Relaxed structures: amorphous SiO2/HfO2 with an oxide layer of 75% Sn and 25% Tl

Each slab has the added oxide between SiO2 below and HfO2 above. Learned potentials melted, quenched and relaxed it. DFT then relaxed only its middle, for up to 12 steps.

A slab (Hf24O109Si24Sn6Tl2), relaxed in r2SCAN:
165
Lattice="10.5 0 0 0 10.5 0 0 0 29" pbc="T T F"
O 6.88 1.986 5.136
O 9.453 3.037 5.125
O 0.9 5.006 5.229
O 8.8 5.603 5.35
O 7.811 8.13 5.371
O 8.746 0.333 5.509
O 3.539 5.602 5.527
O 6.226 5.941 5.629
Si 8.409 1.913 5.712
Si 9.922 4.499 5.745
O 1.839 7.519 5.74
O 4.389 0.881 5.788
O 4.967 3.49 5.835
Si 2.026 5.938 5.993
Si 7.684 6.596 5.972
O 2.057 10.131 6.04
Si 5.539 1.998 6.059
Si 4.941 5.082 6.145
O 10.185 8.838 6.058
Si 8.664 9.329 6.119
Si 1.22 8.806 6.482
Si 3.386 0.126 6.83
O 8.416 2.32 7.283
O 10.035 4.465 7.374
O 3.985 9.291 7.515
O 5.978 1.661 7.604
O 1.813 5.718 7.594
O 7.998 6.759 7.587
O 8.048 9.364 7.639
O 4.933 5.23 7.749
O 3.024 1.074 8.073
O 1.264 8.725 8.104
O 1.68 3.224 8.171
Si 0.859 4.606 8.288
O 5.887 7.891 8.298
Si 7.259 2.281 8.398
Si 7.469 8.053 8.439
Si 4.512 8.521 8.816
Si 2.854 2.352 9.005
O 6.74 3.703 9.01
Si 5.274 4.414 9.088
O 4.116 3.312 9.192
O 10.25 0.027 9.419
O 3.606 7.343 9.445
O 7.837 1.337 9.557
Si 0.768 9.247 9.556
O 0.511 4.915 9.826
O 4.594 9.776 9.881
O 7.812 8.139 9.987
Si 9.144 0.798 10.343
O 5.16 5.423 10.358
O 0.073 8.062 10.411
O 2.056 9.635 10.421
O 2.925 1.548 10.466
Si 3.936 6.427 10.744
Si 3.37 10.487 10.741
O 9.77 2.047 11.138
O 2.663 5.535 11.182
Si 1.117 5.03 11.328
O 8.581 10.246 11.429
Si 7.87 8.799 11.462
O 4.368 7.433 11.944
Si 10.408 7.693 11.999
O 1.033 3.639 12.14
O 6.414 9.034 12.061
O 0.274 6.12 12.164
O 3.924 10.123 12.249
O 8.803 7.823 12.356
Si 0.134 2.312 12.5
Si 4.906 8.839 12.599
O 1.008 1.034 12.882
O 0.78 8.605 12.96
O 9.595 2.664 13.765
O 6.244 2.626 14.115
Tl 2.921 6.419 14.226
O 4.986 8.696 14.194
Hf 0.995 10.083 14.327
O 9.213 0.026 14.382
Sn 7.83 1.554 14.517
Tl 8.325 5.878 14.881
O 2.654 9.446 15.263
O 6.725 0.093 15.499
O 1.198 1.298 15.597
Sn 4.688 10.123 15.552
O 3.691 4.47 15.663
O 4.052 1.508 15.821
Sn 5.204 3.246 15.752
O 0.226 8.824 15.843
Hf 10.418 2.783 15.898
O 0.795 4.515 16.013
Sn 8.804 9.425 15.989
O 6.673 4.639 16.146
O 8.454 2.269 16.254
O 7.713 7.88 16.377
O 3.197 6.838 16.689
Hf 2.377 5.041 17.183
Hf 2.069 8.395 17.24
Hf 2.378 1.226 17.384
O 3.825 9.907 17.359
O 8.951 10.497 17.617
O 0.451 2.415 17.765
O 5.72 2.825 17.763
O 2.982 3.091 17.793
O 0.977 6.712 17.869
O 5.781 6.55 18.012
O 1.247 10.127 18.036
Sn 6.936 4.759 18.123
O 6.362 9.928 18.157
Hf 7.416 1.314 18.306
Sn 7.192 7.979 18.349
O 8.361 6.115 18.521
O 8.218 3.306 18.649
O 3.331 5.026 19.126
O 3.382 8.277 19.146
O 3.464 1.143 19.244
O 8.869 8.425 19.28
Hf 4.676 9.988 19.348
Hf 4.372 2.994 19.366
Hf 10.153 6.663 19.392
Hf 10.161 10.092 19.39
Hf 10.012 2.876 19.504
Hf 4.418 6.626 19.504
O 8.719 1.143 19.748
O 0.333 4.739 19.842
O 5.918 1.34 19.856
O 5.834 4.644 19.857
O 0.717 1.293 20.018
O 5.899 8.226 19.976
O 0.687 8.327 19.985
O 4.711 3.018 21.572
O 9.961 3.014 21.563
O 4.711 6.519 21.571
O 9.959 6.517 21.564
O 4.713 10.021 21.571
O 9.962 10.018 21.568
O 1.991 3.02 21.759
O 7.24 3.021 21.765
O 1.991 6.518 21.763
O 7.241 6.522 21.771
O 1.992 10.017 21.762
O 7.242 10.023 21.766
Hf 0.877 1.268 22.044
Hf 0.878 4.767 22.046
Hf 0.879 8.268 22.047
Hf 6.126 1.271 22.055
Hf 6.129 4.771 22.056
Hf 6.129 8.272 22.054
Hf 3.462 3.018 23.154
Hf 8.716 3.018 23.152
Hf 3.465 6.517 23.155
Hf 8.719 6.518 23.155
Hf 3.464 10.018 23.154
Hf 8.716 10.02 23.154
O 4.762 1.268 23.531
O 10.014 1.269 23.524
O 4.763 4.769 23.53
O 10.014 4.766 23.52
O 4.763 8.268 23.527
O 10.014 8.263 23.523
O 2.319 1.271 23.57
O 7.571 1.272 23.579
O 2.32 4.768 23.576
O 7.573 4.769 23.581
O 2.32 8.269 23.577
O 7.572 8.274 23.581

A slab (Hf24O109Si24Sn6Tl2), relaxed in r2SCAN:
165
Lattice="10.5 0 0 0 10.5 0 0 0 30" pbc="T T F"
O 8.882 0.385 5.336
O 0.942 1.291 5.43
O 6.196 0.616 5.649
O 3.593 0.827 5.563
O 0.524 9.231 5.559
O 0.556 6.672 5.791
Si 10.387 0.167 5.916
O 7.774 2.646 6.129
O 2.601 3.229 6.072
Si 7.65 1.052 6.182
Si 2.325 1.642 6.173
O 9.667 4.363 6.288
O 2.803 8.039 6.295
Si 1.197 8.036 6.412
Si 4.857 0.524 6.547
O 5.389 7.23 6.478
O 7.023 5.058 6.552
Si 8.195 3.984 6.908
O 4.294 5.002 6.883
Si 0.125 5.529 6.857
Si 5.708 5.776 7.14
Si 4.173 8.086 7.156
O 4.696 9.592 7.248
Si 2.924 4.26 7.287
O 10.269 0.291 7.527
O 1.544 5.079 7.517
O 7.701 0.554 7.734
O 2.305 1.253 7.776
O 4.858 1.587 7.805
O 9.619 6.216 7.951
O 0.794 8.129 8.009
O 8.791 8.791 8.431
Si 8.999 10.402 8.437
O 8.339 3.732 8.505
O 3.883 7.493 8.65
Si 3.509 1.893 8.682
O 3.242 3.494 8.692
O 5.988 5.991 8.728
Si 9.894 7.629 8.687
Si 4.925 6.799 9.713
O 9.577 0.045 9.922
Si 8.69 3.808 10.094
O 3.562 1.415 10.203
O 9.959 4.776 10.32
O 10.166 7.382 10.263
O 5.4 8.132 10.522
O 9.087 2.334 10.558
O 4.117 5.784 10.678
O 1.093 1.695 10.81
Si 10.072 1.154 10.969
Tl 2.6 8.94 11.02
O 7.513 4.177 11.155
Si 10.462 6.05 11.176
O 1.585 5.963 11.321
Si 2.575 2.039 11.361
O 2.815 3.61 11.613
Si 2.987 5.231 11.741
Si 5.871 8.499 12.078
O 7.215 7.641 12.167
O 6.095 10.123 12.316
O 9.916 0.439 12.402
O 2.945 1.093 12.609
O 6.377 2.271 12.619
O 9.764 6.191 12.606
Si 7.413 3.543 12.689
O 4.606 8.097 13.006
O 8.852 3.036 13.249
O 3.375 5.631 13.236
Si 6.248 0.841 13.389
O 6.928 4.811 13.592
Sn 8.043 6.558 13.581
Tl 0.399 8.634 13.783
Sn 9.48 1.363 14.076
O 7.551 0.626 14.375
O 0.915 2.05 14.378
O 5.082 0.93 14.534
Sn 3.145 1.318 14.52
Hf 4.37 6.765 14.555
O 8.75 8.178 14.569
O 6.351 7.073 14.828
O 8.582 5.762 15.449
O 9.866 10.475 15.443
O 2.545 10.265 15.477
O 2.857 2.96 15.619
O 7.084 2.899 15.715
O 4.759 5.045 15.693
Si 1.174 2.878 15.796
O 0.474 4.288 15.752
O 3.277 7.82 15.845
Hf 6.86 4.779 16.181
Hf 7.655 8.005 16.262
Sn 6.936 1.142 16.503
Si 2.772 9.144 16.625
Sn 10.034 5.63 16.885
O 6.789 9.672 16.86
O 0.732 1.879 16.975
O 6.646 6.596 17.249
Hf 10.35 0.135 17.329
Sn 3.947 4.192 17.328
O 9.195 7.434 17.541
O 1.331 9.166 17.46
O 1.28 6.079 17.637
O 8.605 1.29 17.69
O 8.556 4.531 17.696
O 5.509 1.288 17.824
O 3.652 9.572 17.919
O 5.829 4.319 17.998
O 2.734 2.978 18.174
O 3.707 5.841 18.474
O 9.236 9.635 18.911
Hf 5.651 6.363 18.951
Hf 5.383 10.167 18.962
O 5.891 8.26 19.107
O 0.653 0.623 19.409
Hf 1.842 6.278 19.533
Hf 9.281 7.752 19.636
Hf 2.1 9.597 19.582
Hf 8.838 1.071 19.73
Hf 8.785 4.34 19.693
O 10.19 5.832 19.727
Hf 1.757 2.479 19.76
O 10.21 2.906 19.759
O 3.277 0.826 19.895
O 3.182 7.898 19.921
O 7.458 6.111 20.028
O 0.691 8.117 20.005
O 7.56 2.717 20.134
O 7.056 10.496 20.095
O 2.345 4.44 20.293
O 4.995 6.162 21.082
O 4.942 9.74 21.18
O 4.912 2.77 21.279
O 8.431 8.079 21.586
O 8.533 0.921 21.744
O 2.446 2.523 21.784
Hf 3.863 4.473 21.77
O 8.4 4.519 21.755
Hf 3.963 7.966 21.823
O 2.495 9.688 21.778
Hf 4.018 1.004 21.857
O 2.576 6.318 21.87
Hf 6.905 2.737 22.085
Hf 6.905 6.241 22.085
Hf 6.905 9.738 22.088
O 6.015 0.988 22.71
O 10.49 2.728 22.741
O 6.017 4.489 22.703
O 10.489 6.234 22.744
O 6.014 7.988 22.712
O 10.489 9.732 22.753
Hf 9.429 4.487 23.445
Hf 9.427 0.986 23.458
Hf 9.427 7.987 23.453
O 3.067 0.984 23.631
O 3.069 4.488 23.63
O 3.071 7.987 23.641
Hf 1.741 2.733 23.678
Hf 1.742 6.235 23.68
Hf 1.742 9.732 23.683
O 8.213 2.736 23.804
O 8.211 6.231 23.8
O 8.21 9.732 23.811
O 0.702 0.987 24.527
O 0.702 4.482 24.518
O 0.701 7.981 24.525

A slab (Hf24O109Si24Sn6Tl2), relaxed in r2SCAN:
165
Lattice="10.5 0 0 0 10.5 0 0 0 29" pbc="T T F"
O 8.595 2.858 5.093
O 0.786 3.398 5.269
O 10.207 0.818 5.358
O 5.875 2.416 5.415
O 2.65 5.409 5.432
O 3.262 2.797 5.568
O 3.583 8.041 5.642
O 1.741 9.798 5.634
Si 10.053 2.413 5.696
O 4.184 0.282 5.854
Si 7.246 3.088 5.995
Si 2.167 3.931 5.973
Si 4.482 1.883 6.099
O 9.866 8.601 6.052
O 5.073 6.066 6.206
Si 3.532 6.531 6.246
O 7.477 7.368 6.243
Si 3.209 9.513 6.229
Si 0.245 10.005 6.168
O 7.181 4.684 6.277
Si 6.567 6.095 6.78
Si 8.673 8.107 7.076
O 10.048 2.59 7.306
O 7.49 2.323 7.404
O 2.063 4.099 7.607
O 4.572 2.184 7.688
O 2.935 6.519 7.766
O 3.147 9.309 7.832
O 0.291 10.341 7.758
O 8.343 9.506 7.87
Si 8.811 2.454 8.326
O 8.938 7.068 8.345
O 6.499 6.269 8.401
O 2.571 1.385 8.75
Si 2.335 5.307 8.678
Si 9.527 10.202 8.768
Si 3.61 2.703 8.889
Si 3.347 10.436 9.043
O 8.943 1.125 9.233
O 8.834 3.682 9.322
O 3.506 4.308 9.311
Si 7.693 6.709 9.419
O 4.987 10.407 9.38
O 1.21 5.673 9.741
O 10.292 9.6 10.071
O 4.301 2.288 10.264
O 7.049 7.883 10.336
O 8.041 5.618 10.576
O 3.052 10.216 10.687
O 6.755 3.16 10.841
Si 8.151 3.994 10.751
Si 4.709 10.329 11.012
Si 1.451 6.111 11.334
O 1.189 7.704 11.333
Si 5.344 2.631 11.41
Si 0.181 8.951 11.512
O 2.984 5.719 11.568
Si 6.149 7.706 11.697
O 5.135 8.956 11.697
O 5.44 6.266 11.767
O 5.372 1.046 11.956
Tl 1.515 2.018 12.045
O 9.047 3.628 12.019
O 9.215 8.475 11.978
O 4.694 3.756 12.354
O 0.562 5.329 12.396
Si 4.284 5.352 12.465
O 0.812 9.921 12.672
O 6.989 7.863 13.071
Sn 9.387 5.046 13.416
Si 8.539 8.165 13.401
O 7.437 4.743 14.031
O 3.942 5.646 13.976
O 9.333 6.955 14.093
O 2.375 1.157 14.304
Tl 7.336 1.51 14.296
O 3.446 8.639 14.26
O 8.638 9.453 14.389
Sn 1.838 9.74 14.42
O 9.57 4.293 15.254
O 5.341 0.305 15.392
O 4.07 3.369 15.521
Si 7.959 4.591 15.579
Sn 3.768 1.49 15.732
Hf 4.734 8.863 15.784
Hf 3.717 5.302 15.9
O 0.473 9.707 15.95
O 2.048 6.447 16.108
O 4.987 6.851 16.179
O 7.287 3.305 16.349
Sn 8.996 9.001 16.265
O 7.674 5.939 16.431
O 3.036 10.045 16.356
O 6.923 8.709 16.554
O 2.948 1.78 17.623
O 9.877 7.777 17.596
O 5.133 4.827 17.737
Hf 6.386 6.671 17.741
O 8.599 10.417 17.655
O 2.597 4.662 17.767
Hf 1.214 6.461 17.846
Sn 1.569 10.233 17.758
O 4.846 8.697 17.915
O 0.394 1.344 17.971
O 0.057 4.69 18.015
O 5.738 1.359 18.104
Sn 6.521 3.327 18.189
O 1.921 8.355 18.259
Hf 1.423 3.102 18.387
Hf 6.623 9.908 18.415
O 7.427 5.161 18.879
O 7.378 7.983 18.961
O 8.208 2.763 19.091
Hf 9.321 1.113 19.398
Hf 4.098 1.39 19.44
Hf 3.893 4.909 19.448
O 2.788 10.332 19.413
Hf 9.228 4.672 19.498
O 2.578 6.472 19.514
Hf 3.63 8.341 19.502
Hf 9.231 8.403 19.51
O 2.778 3.075 19.828
O 5.103 6.633 19.784
O 5.321 3.201 19.892
O 10.164 6.57 19.9
O 0.053 9.957 19.855
O 0.033 3.01 19.966
O 5.215 10.086 19.982
O 7.938 10.231 19.955
O 4.083 1.327 21.588
O 9.334 1.333 21.582
O 4.08 4.83 21.586
O 9.328 4.832 21.583
O 4.082 8.331 21.589
O 9.331 8.324 21.585
O 1.359 1.325 21.784
O 6.611 1.327 21.775
O 1.357 4.827 21.788
O 6.607 4.827 21.776
O 1.359 8.321 21.787
O 6.609 8.328 21.777
Hf 0.245 3.076 22.07
Hf 5.493 3.076 22.067
Hf 0.243 6.574 22.076
Hf 5.493 6.577 22.066
Hf 0.246 10.074 22.069
Hf 5.492 10.077 22.07
Hf 2.83 1.324 23.173
Hf 8.08 1.327 23.165
Hf 2.831 4.824 23.174
Hf 8.077 4.826 23.167
Hf 2.83 8.323 23.176
Hf 8.078 8.325 23.168
O 4.123 3.076 23.539
O 9.371 3.079 23.538
O 4.126 6.577 23.542
O 9.372 6.576 23.547
O 4.124 10.079 23.545
O 9.372 10.079 23.536
O 1.682 3.075 23.6
O 6.93 3.077 23.593
O 1.684 6.574 23.606
O 6.931 6.577 23.591
O 1.682 10.073 23.599
O 6.932 10.077 23.593

A slab (Hf24O109Si24Sn6Tl2), relaxed in r2SCAN:
165
Lattice="10.5 0 0 0 10.5 0 0 0 29" pbc="T T F"
O 2.804 2.815 5.237
O 8.186 3.61 5.218
O 4.209 0.537 5.448
O 5.684 2.677 5.384
O 9.304 6.249 5.474
O 7.726 0.898 5.602
O 0.268 4.088 5.558
O 0.856 7.983 5.659
Si 4.201 2.12 5.81
Si 7.235 2.443 5.893
Si 9.264 4.665 5.891
O 8.827 8.846 5.901
O 6.186 9.282 5.88
O 3.549 8.567 5.968
Si 1.425 3.113 6.128
Si 9.853 7.605 6.211
Si 4.667 9.713 6.268
Si 7.643 9.903 6.293
O 0.707 1.694 6.522
Si 2.077 8.446 6.643
O 1.689 9.894 7.247
O 4.124 2.274 7.415
O 8.797 4.752 7.446
O 7.365 2.613 7.515
O 1.978 3.761 7.514
Si 0.971 0.713 7.805
O 10.065 7.369 7.837
O 2.145 7.383 7.876
O 4.688 10.034 7.857
O 7.71 10.076 7.904
Si 2.926 2.761 8.383
Si 7.881 3.848 8.432
O 10.11 0.345 8.568
O 1.993 1.491 8.812
Si 0.854 7.152 8.84
Si 8.697 10.301 9.151
O 6.762 4.608 9.272
O 8.983 3.353 9.487
Si 4.844 10.009 9.477
O 0.748 5.865 9.793
O 3.359 3.191 9.89
O 0.945 8.46 9.862
O 6.283 9.509 9.938
O 4.624 0.988 10.07
O 8.193 0.966 10.149
O 6.912 7 10.117
O 8.718 8.95 10.079
O 3.863 9.011 10.337
Si 9.067 2.228 10.615
Si 6.697 5.502 10.633
Si 7.264 8.474 10.677
O 0.127 1.956 10.827
Si 3.612 1.917 10.92
O 5.264 5.158 11.266
Si 0.629 5.898 11.428
O 2.389 0.986 11.468
Si 0.742 8.704 11.452
O 10.264 4.666 11.924
O 7.75 5.232 11.864
O 0.002 7.327 11.944
Si 3.734 8.835 11.943
O 0.144 10.134 11.941
Si 0.861 1.133 11.992
O 8.469 2.744 12.014
O 2.133 5.776 12.014
O 2.167 8.727 12.248
O 4.206 2.449 12.308
O 7.131 8.493 12.27
O 4.235 7.329 12.536
Si 8.829 4.226 12.563
Sn 5.155 4.027 12.844
O 4.675 9.719 12.93
Si 3.058 6.32 13.205
O 0.747 1.855 13.419
O 6.602 3.327 13.806
Sn 5.895 8.289 13.81
O 3.942 5.143 13.879
O 9.086 4.206 14.155
O 2.283 6.97 14.463
O 7.52 7.711 14.795
Sn 0.113 2.874 15.046
Tl 9.516 10.027 15.027
Tl 3.64 0.908 15.082
O 8.947 1.858 15.449
O 4.801 7.968 15.434
Hf 7.379 3.072 15.617
O 1.054 4.374 15.919
O 6.061 1.61 16.03
O 6.527 5.033 15.969
Hf 8.008 6.335 16.144
Sn 3.398 6.631 16.078
O 1.074 1.491 16.16
O 8.985 4.663 16.651
O 3.937 4.898 16.716
O 1.766 6.831 17.455
Hf 0.292 4.988 17.627
O 9.607 6.894 17.639
O 7.084 3.156 17.733
O 6.956 6.869 17.741
Hf 5.616 4.778 17.846
O 7.018 10.014 17.806
O 9.727 10.025 17.798
O 4.413 7.019 17.909
O 1.74 9.975 17.9
O 4.492 10.145 17.853
Sn 0.486 1.188 18.029
Hf 5.876 1.327 18.024
O 4.587 2.982 18.027
O 10.159 3.051 18.14
Hf 0.557 8.397 18.268
Sn 5.76 8.516 18.284
O 1.961 4.764 19.06
O 2.064 1.572 19.23
Hf 8.461 3.24 19.318
Hf 3.226 3.179 19.435
O 7.198 4.937 19.447
Hf 3.059 6.556 19.378
Hf 8.322 6.633 19.428
Hf 8.382 10.134 19.386
Hf 3.17 10.166 19.377
O 7.344 1.429 19.48
O 9.732 5.034 19.735
O 1.967 8.244 19.694
O 9.831 1.213 19.83
O 4.463 4.973 19.785
O 7.236 8.377 19.75
O 9.777 8.361 19.846
O 4.512 1.302 19.875
O 4.484 8.473 19.896
O 3.358 3.134 21.492
O 8.609 3.142 21.495
O 3.364 6.64 21.491
O 8.612 6.638 21.497
O 3.362 10.145 21.496
O 8.613 10.139 21.496
O 0.637 3.14 21.692
O 5.887 3.137 21.689
O 0.639 6.638 21.686
O 5.889 6.64 21.693
O 0.639 10.138 21.694
O 5.891 10.139 21.687
Hf 4.772 1.387 21.98
Hf 10.025 1.388 21.98
Hf 4.776 4.888 21.975
Hf 10.023 4.889 21.98
Hf 4.777 8.39 21.977
Hf 10.025 8.388 21.98
Hf 2.11 3.137 23.079
Hf 7.358 3.137 23.08
Hf 2.111 6.637 23.075
Hf 7.362 6.638 23.083
Hf 2.111 10.138 23.081
Hf 7.36 10.138 23.079
O 3.405 4.888 23.445
O 3.405 8.39 23.447
O 0.962 1.389 23.507
O 3.404 1.39 23.455
O 6.211 1.388 23.506
O 8.652 1.391 23.451
O 0.964 4.891 23.505
O 6.213 4.888 23.504
O 8.655 4.89 23.455
O 0.964 8.386 23.506
O 6.214 8.392 23.508
O 8.655 8.388 23.453

A slab (Hf24O109Si24Sn6Tl2), relaxed in r2SCAN:
165
Lattice="10.5 0 0 0 10.5 0 0 0 29" pbc="T T F"
O 7.322 1.73 5.089
O 6.641 9.567 5.169
O 9.236 10.458 5.198
O 0.609 8.67 5.314
O 7.77 4.581 5.407
O 7.495 7.1 5.355
Si 7.697 0.242 5.641
O 1.306 0.767 5.558
O 10.034 6.24 5.62
O 2.22 6.694 5.815
O 4.83 7.526 5.757
Si 6.352 8.117 5.901
Si 0.179 10.134 5.852
O 3.028 2.708 6.028
Si 7.357 3.101 5.996
Si 8.454 5.959 5.997
O 4.219 4.967 6.117
Si 0.727 7.261 6.115
Si 3.73 6.478 6.381
O 5.844 3.1 6.613
Si 1.938 1.7 6.73
Si 4.263 3.494 6.784
O 8.655 2.882 6.924
O 7.672 0.173 7.276
O 0.671 2.4 7.531
O 6.643 8.289 7.484
O 0.143 10.117 7.483
O 8.443 6.073 7.63
O 0.541 7.594 7.715
O 2.887 0.908 7.816
O 3.634 6.554 7.979
Si 9.725 2.888 8.112
Si 7.491 9.409 8.284
O 3.903 3.24 8.376
Si 0.024 8.908 8.563
O 10.012 4.357 8.746
O 8.91 8.743 8.721
O 5.194 1.048 8.824
Si 3.743 1.721 8.866
Si 8.925 5.441 9.134
O 9.081 2.112 9.407
Si 3.423 6.887 9.585
O 6.932 9.885 9.711
O 0.739 9.392 9.855
O 7.869 4.423 9.981
Si 6.003 0.617 10.129
O 1.915 6.521 10.112
O 3.733 8.441 10.052
O 2.977 1.629 10.244
O 9.732 6.4 10.203
O 4.514 5.997 10.425
Si 8.148 2.864 10.537
O 6.781 1.931 10.686
Si 0.619 6.53 11.129
O 4.967 0.04 11.224
O 3.585 3.79 11.403
Si 3.761 9.432 11.362
Si 0.787 9.528 11.461
Si 2.728 2.45 11.586
O 2.292 10.046 11.651
O 1.177 2.69 11.839
Si 4.384 5.114 11.777
O 0.543 7.978 11.92
O 8.745 2.732 12.044
O 10.259 0.06 12.125
O 0.742 5.448 12.311
O 5.818 4.774 12.498
O 4.081 8.796 12.776
O 3.328 1.675 12.854
O 3.434 5.873 12.886
Sn 10.301 1.895 12.989
Tl 6.968 0.866 13.383
O 6.032 7.178 13.533
Si 6.473 5.638 13.744
Tl 8.822 8.127 13.926
Sn 1.589 4.999 14.075
O 7.986 5.316 14.129
Sn 4.059 7.423 14.094
O 0.126 3.478 14.295
Si 3.203 1.931 14.431
O 9.714 1.059 14.723
O 3.059 3.584 14.727
O 4.819 1.521 14.902
O 2.179 0.949 15.14
O 5.508 5.367 15.095
O 2.495 6.593 15.145
O 0.012 5.785 15.249
O 0.494 8.812 15.395
Hf 9.104 4.164 15.519
O 4.703 8.563 15.673
O 7.194 3.288 15.843
Hf 0.435 0.198 16.085
Hf 5.291 3.481 16.089
O 7.35 7.976 16.173
Sn 4.886 0.018 16.454
Sn 0.817 7.169 16.507
Hf 5.753 6.866 16.68
O 4.517 2.016 17.287
O 9.723 3.855 17.322
O 4.678 4.906 17.364
O 9.528 10.068 17.452
O 6.396 10.193 17.64
O 3.392 10.262 17.597
O 0.95 1.317 17.758
O 9.663 7.233 17.82
O 1.404 5.704 17.88
Hf 8.202 8.599 17.87
O 1.376 8.46 17.959
O 4.393 7.389 18.139
O 6.888 6.596 18.25
Hf 3.071 1.559 18.761
Hf 3.292 5.397 18.77
O 2.384 3.534 19.011
Hf 0.282 3.799 19.01
Sn 3.028 8.857 19.006
Hf 10.329 0.347 19.303
O 8.227 0.706 19.457
Hf 0.438 7.185 19.599
O 2.092 0.022 19.671
O 7.227 8.736 19.677
Hf 6.436 0.178 19.78
O 2.445 7.049 19.785
Hf 5.824 7.229 19.823
O 4.715 1.458 19.923
O 10.262 2.202 20.058
O 10.151 5.377 20.066
O 10.06 8.929 20.105
O 4.698 5.558 20.178
O 4.716 8.982 20.153
O 0.78 0.198 21.878
O 6.029 0.198 21.868
O 0.778 3.696 21.875
O 6.027 3.701 21.868
O 0.78 7.201 21.874
O 6.028 7.197 21.866
O 3.501 0.201 22.061
O 8.754 0.198 22.068
O 3.497 3.699 22.06
O 8.752 3.7 22.068
O 3.502 7.199 22.068
O 8.751 7.202 22.063
Hf 4.617 1.95 22.347
Hf 4.615 5.448 22.35
Hf 4.618 8.951 22.348
Hf 9.869 1.95 22.36
Hf 9.865 5.452 22.353
Hf 9.87 8.949 22.359
Hf 2.036 0.198 23.459
Hf 7.281 0.197 23.454
Hf 2.031 3.697 23.458
Hf 7.278 3.699 23.454
Hf 2.031 7.198 23.459
Hf 7.278 7.198 23.453
O 0.737 1.95 23.836
O 5.985 1.951 23.821
O 5.981 5.449 23.825
O 0.734 5.453 23.826
O 0.739 8.948 23.834
O 5.986 8.95 23.822
O 3.181 1.949 23.877
O 8.426 1.949 23.881
O 3.176 5.445 23.878
O 8.424 5.451 23.877
O 8.427 8.947 23.881
O 3.182 8.952 23.877
